Relaxed crystal structures

PtGe (P213), relaxed in r2SCAN:
{"group": "P2_13", "cell": {"a": 5.091}, "sites": [["Pt", "4a", 0.2014, 0.2014, 0.2014], ["Ge", "4a", 0.809, 0.809, 0.809]]}

Pt3Ge2 (Pnma), relaxed in r2SCAN:
{"group": "Pnma", "cell": {"a": 8.236, "b": 5.39, "c": 7.748}, "sites": [["Pt", "4c", 0.939, 0.25, 0.0895], ["Pt", "8d", 0.3088, 0.0051, 0.1043], ["Ge", "4c", 0.5784, 0.25, 0.1311], ["Ge", "4c", 0.6525, 0.25, 0.6262]]}
